Relaxed structures from a DFT study of Mn on Ga's site at the threading screw (c-type) dislocation in GaN (P63mc)

They can include metastable forms and reference structures, such as a clean host or a free molecule. Learned potentials proposed many of the starting structures, and made any amorphous part.

The defect in the dipole's cell (Ga335MnN336, charge -1, net moment 5 μB), relaxed in r2SCAN:
672
Lattice="17.5781 -19.2567 2.5678 20.6375 19.2567 -2.5087 0 0 10.3674" pbc="T T T"
N 15.38 13.302 -1.393
N 16.966 10.536 -1.337
N 23.312 10.563 -1.301
N 24.896 13.33 -1.293
N 20.139 10.553 -1.241
N 18.547 13.313 -1.191
N 21.722 13.324 -1.162
N 20.117 16.084 -0.953
N 23.293 16.093 -0.994
Ga 13.75 8.702 -0.914
Ga 26.522 8.725 -0.887
Ga 15.346 11.457 -0.799
Ga 15.343 5.952 -0.653
Ga 24.926 5.982 -0.669
Ga 16.941 8.705 -0.68
Ga 23.331 8.725 -0.663
Ga 24.926 11.475 -0.732
Ga 20.135 8.719 -0.593
Ga 18.536 11.461 -0.618
Ga 21.732 11.47 -0.596
Ga 16.934 14.212 -0.577
Ga 18.54 5.966 -0.501
Ga 21.732 5.98 -0.502
Ga 20.127 14.214 -0.463
Ga 23.322 14.222 -0.511
N 4.251 3.241 -0.255
Ga 16.95 3.215 -0.319
Ga 20.136 3.227 -0.265
Ga 23.308 3.244 -0.324
Ga 18.515 16.96 -0.25
Ga 21.703 16.966 -0.231
Ga 12.198 0.461 0.023
Ga 15.384 0.467 -0.002
Ga 18.567 0.472 0.014
Ga 21.735 0.485 0.028
Ga 24.875 0.515 0.013
N 32.793 3.21 -0.03
N 7.496 3.231 0.058
N 9.264 0.388 0.235
Ga 2.632 2.289 0.225
Ga 17.009 -2.283 0.329
Ga 23.385 -2.262 0.394
Ga 5.828 2.286 0.35
Ga 34.443 2.264 0.354
N 28.247 -3.17 0.491
Ga 13.826 -2.284 0.484
N 9.052 5.952 0.503
N 31.213 5.959 0.465
Ga 26.558 -2.235 0.629
Ga 31.195 2.279 0.611
N 29.481 3.195 0.703
N 10.62 8.706 0.698
N 29.653 8.73 0.729
Ga 24.981 -5.015 0.791
N 8.949 -3.147 0.776
N 10.738 3.215 0.81
Ga 32.856 5.015 0.821
N 7.431 -5.926 0.918
Ga 12.244 -5.026 0.908
Ga 10.635 -2.246 0.939
Ga 9.05 2.385 0.873
Ga 7.394 5.033 0.872
N 28.045 5.972 0.925
N 12.22 5.946 0.975
N 13.792 8.698 1.042
Ga 10.65 -7.775 1.138
Ga 26.569 -7.779 1.084
N 31.378 -3.164 1.142
N 26.48 8.735 1.069
Ga 28.152 -4.993 1.19
Ga 8.986 7.781 1.151
N 15.391 11.441 1.154
N 24.898 11.498 1.224
N 5.815 -3.165 1.314
Ga 29.682 5.004 1.301
N 15.37 5.922 1.304
N 24.893 5.959 1.287
N 16.963 8.688 1.275
N 23.31 8.723 1.291
N 18.553 11.464 1.335
Ga 29.74 -7.785 1.448
Ga 9.064 -4.988 1.361
N 13.798 3.138 1.443
N 26.46 3.177 1.372
Ga 10.582 5.025 1.393
N 20.136 8.708 1.361
N 21.725 11.481 1.357
N 16.979 14.223 1.377
N 23.31 14.253 1.443
Ga 7.478 -7.775 1.496
N 34.521 -3.171 1.51
Ga 29.733 -2.192 1.532
N 18.548 5.935 1.454
N 21.724 5.95 1.453
Ga 12.163 7.789 1.539
Ga 28.11 7.797 1.54
N 20.14 14.237 1.49
N 16.968 3.167 1.638
N 23.316 3.186 1.634
Ga 13.756 10.539 1.648
Ga 31.327 -5.029 1.681
N 7.163 -0.373 1.662
N 28.23 0.353 1.734
N 20.146 3.181 1.691
Ga 26.522 10.563 1.716
N 18.552 16.994 1.703
N 21.716 17.002 1.723
Ga 5.877 -5.033 1.783
N 1.025 -0.409 1.845
N 4.166 -0.391 1.802
N 32.877 -0.375 1.848
Ga 26.523 5.054 1.823
Ga 15.346 7.784 1.843
Ga 15.369 13.259 1.838
Ga 7.398 -2.255 1.888
N 36.068 -0.411 1.906
Ga 28.112 2.301 1.852
Ga 13.75 5.029 1.873
Ga 24.93 7.809 1.852
Ga 16.95 10.528 1.893
Ga 23.334 10.559 1.928
Ga 24.929 13.317 1.935
N 12.251 0.29 1.979
N 15.413 0.395 1.954
N 18.586 0.419 1.97
N 21.771 0.427 1.986
N 24.971 0.417 1.979
Ga 18.544 7.792 2.002
Ga 21.738 7.806 2.007
Ga 20.14 10.547 1.99
Ga 18.543 13.288 2.038
Ga 32.901 -2.288 2.139
N 29.531 -0.278 2.059
Ga 12.23 2.219 2.058
Ga 16.948 5.043 2.104
Ga 23.335 5.061 2.096
Ga 21.734 13.302 2.067
N 18.613 -16.022 2.241
Ga 4.249 -2.28 2.184
N 2.623 2.352 2.181
Ga 20.144 5.053 2.172
Ga 23.323 16.057 2.233
N 15.396 -16.029 2.286
N 17.017 -2.336 2.284
N 20.209 -2.325 2.27
Ga 8.806 0.342 2.308
Ga 15.38 2.288 2.324
Ga 24.932 2.319 2.306
N 34.455 2.346 2.312
N 5.807 2.38 2.3
Ga 20.128 16.043 2.274
N 13.837 -2.361 2.436
N 23.413 -2.321 2.354
Ga 18.561 2.301 2.407
Ga 21.747 2.311 2.411
N 17.002 -13.289 2.492
N 20.214 -13.283 2.505
N 18.615 -5.07 2.489
N 21.813 -5.061 2.54
N 13.787 -13.292 2.636
N 18.61 -10.548 2.602
N 17.012 -7.813 2.629
N 20.214 -7.805 2.618
N 15.42 -5.08 2.586
N 26.646 -2.339 2.609
Ga 2.601 0.462 2.583
Ga 5.717 0.473 2.582
N 31.245 2.435 2.603
N 23.427 -13.288 2.69
N 15.403 -10.553 2.677
N 21.817 -10.544 2.683
N 25.011 -5.049 2.747
Ga 17.006 -0.453 2.706
Ga 20.184 -0.443 2.713
Ga 23.375 -0.428 2.746
Ga 34.478 0.447 2.667
Ga 37.653 0.454 2.654
Ga 31.363 0.558 2.657
Ga 17.011 -16.972 2.787
N 13.813 -7.816 2.793
N 23.415 -7.799 2.759
Ga 13.846 -0.46 2.756
Ga 26.586 -0.421 2.768
N 8.965 2.269 2.828
N 7.424 5.061 2.826
N 32.849 5.091 2.776
N 12.198 -10.54 2.904
N 25.017 -10.549 2.918
N 12.233 -5.091 2.86
N 10.681 -2.422 2.899
N 26.603 -7.796 3.04
Ga 18.618 -3.2 2.984
Ga 21.807 -3.187 3.023
Ga 4.204 3.213 2.971
Ga 15.411 -14.229 3.108
Ga 18.606 -14.221 3.05
Ga 21.794 -14.219 3.143
N 10.609 -7.772 3.095
N 28.203 -5.061 3.149
Ga 15.445 -3.211 3.07
Ga 10.717 -0.536 3.108
N 9.032 7.768 3.11
Ga 17.015 -11.473 3.229
Ga 20.202 -11.465 3.236
Ga 17.029 -5.962 3.205
Ga 20.211 -5.95 3.186
Ga 25.006 -3.162 3.201
Ga 32.884 3.208 3.186
Ga 15.43 -8.724 3.338
Ga 18.615 -8.713 3.255
Ga 21.799 -8.705 3.324
Ga 23.394 -5.939 3.317
N 9.011 -4.992 3.323
Ga 7.378 3.18 3.27
N 29.626 5.05 3.267
Ga 13.823 -11.476 3.376
Ga 23.385 -11.466 3.402
N 29.786 -7.798 3.405
Ga 13.854 -5.977 3.383
Ga 12.303 -3.243 3.365
N 10.627 4.972 3.355
Ga 24.977 -8.708 3.541
N 7.433 -7.755 3.454
N 29.932 -2.482 3.476
N 12.204 7.753 3.498
N 28.065 7.8 3.498
Ga 12.237 -8.712 3.566
Ga 26.56 -5.946 3.611
N 31.418 -5.089 3.63
N 13.791 10.529 3.604
Ga 10.643 -11.48 3.67
Ga 10.655 -5.939 3.725
N 5.846 -4.981 3.741
Ga 28.194 -3.226 3.713
Ga 8.98 5.927 3.728
Ga 31.285 5.944 3.686
N 26.487 10.566 3.671
N 7.431 -2.172 3.847
N 27.952 2.249 3.808
N 13.795 4.987 3.83
N 26.458 5.042 3.779
N 15.376 7.764 3.799
N 24.894 7.803 3.807
N 16.967 10.534 3.847
N 15.382 13.298 3.791
Ga 9.063 -8.702 3.897
Ga 28.151 -8.71 3.872
Ga 29.627 3.223 3.864
Ga 10.573 8.702 3.925
N 20.14 10.551 3.943
N 23.313 10.562 3.882
N 24.897 13.329 3.891
Ga 29.749 -5.964 4.034
Ga 9.08 -3.169 3.98
N 12.242 2.177 4.003
Ga 10.566 3.139 4.003
N 23.303 5.041 4.049
N 18.553 7.78 3.955
N 21.724 7.795 3.96
Ga 29.702 8.714 3.958
N 18.55 13.309 3.992
N 21.724 13.323 4.022
Ga 7.478 -5.934 4.145
N 32.992 -2.27 4.086
N 4.257 -2.233 4.14
Ga 29.732 -0.693 4.12
N 16.966 5.013 4.058
N 20.138 5.028 4.125
Ga 12.154 5.934 4.202
Ga 28.107 5.972 4.16
N 20.12 16.082 4.23
N 23.295 16.093 4.19
N 15.382 2.248 4.277
N 24.873 2.286 4.258
Ga 13.75 8.701 4.27
Ga 26.523 8.725 4.297
Ga 31.392 -3.301 4.391
N 18.557 2.266 4.361
N 21.726 2.277 4.365
Ga 15.347 11.454 4.385
Ga 5.897 -3.178 4.538
N 2.649 0.502 4.535
N 5.852 0.535 4.514
Ga 15.344 5.951 4.531
Ga 24.926 5.984 4.517
Ga 16.942 8.704 4.504
Ga 23.332 8.725 4.521
Ga 24.927 11.474 4.452
N 31.324 0.414 4.608
N 34.504 0.485 4.619
N 37.679 0.492 4.608
Ga 26.517 3.252 4.59
Ga 20.137 8.717 4.591
Ga 18.538 11.459 4.566
Ga 21.733 11.469 4.588
Ga 16.937 14.205 4.607
N 17.012 -16.916 4.744
Ga 34.525 -3.229 4.736
N 13.778 -0.508 4.713
N 16.978 -0.49 4.661
N 20.16 -0.481 4.667
N 23.318 -0.476 4.699
N 26.411 -0.473 4.729
Ga 13.743 3.201 4.665
Ga 18.541 5.964 4.683
Ga 21.734 5.978 4.682
Ga 20.128 14.212 4.721
Ga 23.323 14.221 4.672
N 18.603 -3.225 4.939
Ga 7.508 -0.405 4.901
Ga 28.022 0.531 4.938
N 4.254 3.242 4.928
Ga 16.953 3.214 4.865
Ga 20.144 3.226 4.919
Ga 23.327 3.245 4.859
Ga 18.518 16.956 4.933
N 18.608 -14.173 5.005
N 15.395 -3.231 5.026
N 21.809 -3.219 4.98
Ga 4.259 -0.45 5.035
Ga 21.705 16.965 4.953
N 15.408 -14.177 5.063
N 21.804 -14.165 5.097
N 20.216 -5.961 5.14
Ga 1.058 -0.46 5.074
Ga 32.899 -0.503 5.059
Ga 36.087 -0.472 5.133
N 10.467 -0.406 5.088
N 32.844 3.227 5.133
N 17.009 -11.44 5.183
N 20.212 -11.436 5.19
N 18.613 -8.701 5.208
N 17.009 -5.966 5.159
N 25.022 -3.212 5.162
Ga 12.199 0.461 5.207
Ga 15.386 0.467 5.181
Ga 18.57 0.472 5.198
Ga 21.742 0.485 5.212
Ga 24.888 0.52 5.196
N 7.498 3.231 5.242
N 13.807 -11.439 5.331
N 15.408 -8.703 5.292
N 21.818 -8.702 5.278
N 13.799 -5.962 5.34
N 23.423 -5.96 5.273
N 12.169 -3.206 5.329
N 23.413 -11.447 5.356
N 9.265 0.388 5.419
Ga 2.636 2.289 5.408
Ga 15.419 -16.058 5.51
Ga 18.603 -16.049 5.468
N 12.201 -8.7 5.522
N 25.018 -8.715 5.497
Ga 17.01 -2.283 5.512
Ga 20.199 -2.276 5.498
Ga 5.83 2.286 5.534
Ga 34.468 2.267 5.542
N 10.607 -11.458 5.628
N 26.622 -5.955 5.57
Ga 23.388 -2.258 5.579
N 31.235 5.97 5.641
Ga 17.01 -13.302 5.72
Ga 20.195 -13.295 5.734
N 10.592 -5.935 5.685
Ga 18.614 -5.033 5.718
N 28.25 -3.172 5.672
Ga 13.827 -2.284 5.668
N 9.053 5.952 5.687
Ga 18.608 -10.544 5.832
N 28.199 -8.726 5.829
Ga 20.207 -7.785 5.848
Ga 15.428 -5.039 5.816
Ga 21.802 -5.025 5.769
Ga 26.57 -2.222 5.812
Ga 31.288 2.241 5.773
N 29.605 3.217 5.8
Ga 13.828 -13.302 5.863
Ga 23.378 -13.3 5.916
Ga 15.423 -10.548 5.906
Ga 21.795 -10.54 5.912
N 9.02 -8.699 5.855
Ga 17.02 -7.791 5.859
N 10.62 8.706 5.882
N 29.655 8.729 5.915
Ga 13.833 -7.793 6.022
Ga 23.393 -7.781 5.987
N 29.792 -5.954 5.992
Ga 24.984 -5.009 5.974
N 8.949 -3.147 5.96
N 10.739 3.215 5.994
Ga 32.87 5.013 6.011
Ga 24.98 -10.55 6.145
Ga 12.236 -10.548 6.129
N 7.431 -5.926 6.102
Ga 12.244 -5.026 6.091
Ga 10.635 -2.246 6.122
Ga 9.051 2.385 6.057
Ga 7.395 5.033 6.056
N 28.056 5.965 6.107
N 12.221 5.946 6.159
N 13.792 8.698 6.226
Ga 10.65 -7.774 6.322
Ga 26.569 -7.778 6.268
N 31.383 -3.172 6.323
Ga 8.986 7.782 6.335
N 26.484 8.732 6.252
N 15.392 11.44 6.338
Ga 28.152 -4.994 6.375
N 24.899 11.497 6.407
Ga 9.064 -4.988 6.545
N 5.815 -3.165 6.497
N 26.515 3.167 6.547
Ga 29.714 5.015 6.503
N 15.371 5.922 6.488
N 24.903 5.953 6.472
N 16.964 8.688 6.458
N 20.138 8.707 6.544
N 23.314 8.721 6.475
N 18.554 11.464 6.52
N 21.726 11.48 6.541
Ga 29.74 -7.786 6.632
N 13.8 3.138 6.627
Ga 10.582 5.025 6.577
N 18.55 5.934 6.637
N 21.729 5.948 6.637
N 16.978 14.224 6.561
N 23.31 14.253 6.627
Ga 7.479 -7.774 6.68
N 34.529 -3.181 6.692
Ga 29.737 -2.203 6.716
Ga 12.163 7.789 6.723
Ga 28.114 7.792 6.731
N 20.139 14.237 6.674
N 7.164 -0.373 6.846
N 16.971 3.167 6.822
N 23.337 3.182 6.815
Ga 13.756 10.539 6.832
Ga 31.328 -5.033 6.865
N 28.265 0.371 6.906
N 20.153 3.18 6.874
Ga 26.523 10.561 6.9
N 18.549 16.994 6.887
N 21.715 17.002 6.907
Ga 5.878 -5.033 6.967
N 1.028 -0.41 7.029
N 4.167 -0.391 6.986
N 32.899 -0.407 7.024
Ga 26.537 5.048 7.011
Ga 15.346 7.784 7.027
Ga 24.933 7.806 7.036
Ga 15.369 13.259 7.022
Ga 7.398 -2.255 7.071
N 36.076 -0.416 7.09
N 15.414 0.396 7.138
Ga 28.164 2.308 7.09
Ga 13.751 5.029 7.056
Ga 16.951 10.528 7.077
Ga 23.335 10.558 7.112
Ga 24.929 13.316 7.119
N 29.543 -0.292 7.234
N 12.251 0.29 7.163
N 18.589 0.419 7.154
N 21.776 0.426 7.169
N 24.981 0.415 7.158
Ga 12.23 2.219 7.242
Ga 18.545 7.792 7.186
Ga 21.74 7.804 7.191
Ga 20.141 10.547 7.173
Ga 18.543 13.288 7.222
Ga 32.91 -2.305 7.324
Ga 16.95 5.043 7.288
Ga 23.341 5.058 7.281
Ga 21.734 13.302 7.251
N 18.619 -16.021 7.423
Ga 4.25 -2.28 7.368
N 2.627 2.352 7.365
Ga 20.147 5.052 7.356
Ga 23.322 16.057 7.416
N 15.413 -16.026 7.466
N 17.018 -2.336 7.467
N 20.21 -2.324 7.454
N 23.415 -2.319 7.538
Ga 8.806 0.342 7.492
Ga 15.381 2.289 7.507
Ga 24.958 2.315 7.493
N 34.478 2.339 7.498
N 5.809 2.38 7.484
Ga 20.126 16.044 7.458
N 13.838 -2.361 7.62
Ga 18.565 2.301 7.59
Ga 21.758 2.311 7.594
N 17.007 -13.287 7.675
N 20.216 -13.282 7.689
N 18.615 -5.069 7.672
N 21.814 -5.06 7.723
N 31.331 2.364 7.693
N 13.796 -13.288 7.82
N 18.612 -10.547 7.786
N 17.013 -7.811 7.813
N 20.215 -7.804 7.802
N 15.42 -5.079 7.769
N 26.654 -2.328 7.789
Ga 34.482 0.441 7.846
Ga 2.602 0.462 7.766
Ga 5.718 0.473 7.765
Ga 31.384 0.522 7.832
Ga 37.656 0.453 7.837
N 23.428 -13.287 7.873
N 15.406 -10.551 7.861
N 21.818 -10.543 7.867
N 23.416 -7.797 7.942
N 25.013 -5.045 7.93
Ga 13.847 -0.46 7.94
Ga 17.008 -0.452 7.89
Ga 20.187 -0.442 7.897
Ga 23.381 -0.427 7.931
Ga 17.021 -16.972 7.971
N 13.814 -7.815 7.976
N 12.233 -5.091 8.044
Ga 26.598 -0.403 7.961
N 8.966 2.27 8.012
N 7.424 5.061 8.009
N 32.851 5.075 7.967
N 12.201 -10.536 8.085
N 25.018 -10.548 8.102
N 10.681 -2.422 8.082
Ga 18.609 -14.22 8.234
N 26.603 -7.796 8.224
Ga 18.619 -3.2 8.167
Ga 21.809 -3.186 8.207
Ga 4.205 3.213 8.155
Ga 15.418 -14.228 8.292
Ga 21.795 -14.219 8.327
N 10.61 -7.772 8.279
N 28.202 -5.06 8.334
Ga 15.446 -3.21 8.253
Ga 10.717 -0.536 8.292
N 9.033 7.768 8.293
Ga 17.016 -11.472 8.413
Ga 20.203 -11.464 8.42
Ga 18.616 -8.712 8.439
Ga 17.03 -5.961 8.389
Ga 20.212 -5.949 8.369
Ga 25.012 -3.156 8.383
Ga 32.878 3.183 8.365
N 29.628 5.085 8.434
Ga 15.431 -8.722 8.522
Ga 21.8 -8.704 8.508
Ga 23.396 -5.936 8.5
N 9.011 -4.992 8.506
Ga 12.303 -3.242 8.549
Ga 7.379 3.18 8.454
N 10.627 4.972 8.538
Ga 13.826 -11.474 8.56
Ga 23.386 -11.465 8.586
N 7.433 -7.755 8.637
N 29.786 -7.797 8.589
Ga 13.854 -5.976 8.567
Ga 12.239 -8.71 8.75
Ga 24.977 -8.707 8.724
N 29.932 -2.487 8.658
N 12.204 7.754 8.681
N 28.058 7.803 8.686
Ga 26.56 -5.945 8.795
N 31.418 -5.089 8.814
N 13.791 10.53 8.788
Ga 10.651 -11.476 8.86
Ga 10.655 -5.938 8.909
N 5.846 -4.981 8.925
Ga 28.194 -3.224 8.897
Ga 8.98 5.927 8.911
Ga 31.27 5.936 8.866
N 26.485 10.567 8.855
N 7.43 -2.172 9.03
N 27.841 2.16 9.043
Mn 29.63 3.123 9.028
N 13.795 4.987 9.014
N 26.455 5.033 8.966
N 15.376 7.765 8.983
N 24.892 7.802 8.99
Ga 9.063 -8.703 9.082
Ga 28.151 -8.71 9.055
N 18.551 7.781 9.139
N 21.722 7.797 9.143
Ga 10.573 8.703 9.109
Ga 29.701 8.71 9.138
Ga 29.749 -5.963 9.218
Ga 9.08 -3.168 9.164
N 12.241 2.177 9.186
Ga 10.565 3.139 9.186
N 16.964 5.013 9.242
N 23.298 5.041 9.233
Ga 7.478 -5.935 9.329
N 32.988 -2.271 9.274
N 4.256 -2.233 9.324
Ga 29.716 -0.693 9.295
N 20.135 5.029 9.309
Ga 28.121 5.955 9.329
N 24.834 2.277 9.441
Ga 12.154 5.934 9.386
N 15.38 2.248 9.461
N 18.552 2.266 9.543
N 21.711 2.275 9.546
Ga 31.389 -3.3 9.576
Ga 5.896 -3.178 9.722
N 2.646 0.502 9.719
N 5.851 0.535 9.698
N 16.976 -0.49 9.845
N 31.297 0.406 9.798
N 34.492 0.483 9.802
N 37.673 0.492 9.792
Ga 13.742 3.201 9.849
Ga 26.482 3.24 9.783
N 17.021 -16.917 9.928
Ga 34.522 -3.227 9.921
N 13.777 -0.508 9.896
N 20.154 -0.482 9.851
N 23.306 -0.481 9.882
N 26.377 -0.511 9.925
N 18.601 -3.226 10.123
Ga 7.507 -0.405 10.084
Ga 27.985 0.496 10.129
N 15.411 -14.178 10.248
N 18.609 -14.173 10.189
N 15.395 -3.231 10.21
N 21.805 -3.222 10.164
Ga 32.882 -0.494 10.244
Ga 4.257 -0.449 10.219
N 21.805 -14.165 10.28
N 17.008 -5.966 10.343
N 20.215 -5.963 10.324
N 25.014 -3.224 10.344
Ga 1.054 -0.459 10.257
Ga 36.079 -0.47 10.315
N 10.466 -0.406 10.272
N 17.01 -11.44 10.367
N 20.212 -11.436 10.373
N 18.613 -8.702 10.392
N 13.808 -11.442 10.515
N 23.413 -11.447 10.54
N 15.408 -8.704 10.476
N 21.818 -8.703 10.462
N 13.799 -5.962 10.523
N 23.421 -5.964 10.456
N 12.169 -3.206 10.512
Ga 15.426 -16.06 10.695
Ga 18.607 -16.049 10.652
N 12.203 -8.698 10.706
N 25.018 -8.716 10.681
Ga 20.197 -2.277 10.681
N 10.617 -11.453 10.815
N 26.622 -5.956 10.754
Ga 17.011 -13.303 10.904
Ga 20.195 -13.295 10.917
N 10.592 -5.935 10.868
Ga 18.613 -5.034 10.902
Ga 13.825 -13.307 11.045
Ga 18.608 -10.544 11.016
N 9.02 -8.699 11.039
N 28.199 -8.726 11.013
Ga 17.02 -7.792 11.043
Ga 20.206 -7.786 11.031
Ga 15.428 -5.039 10.999
Ga 21.8 -5.027 10.952
Ga 23.378 -13.3 11.099
Ga 15.423 -10.55 11.09
Ga 21.795 -10.541 11.096
Ga 13.834 -7.793 11.206
Ga 23.392 -7.783 11.171
N 29.792 -5.952 11.175
Ga 24.98 -10.55 11.329
Ga 12.239 -10.547 11.313
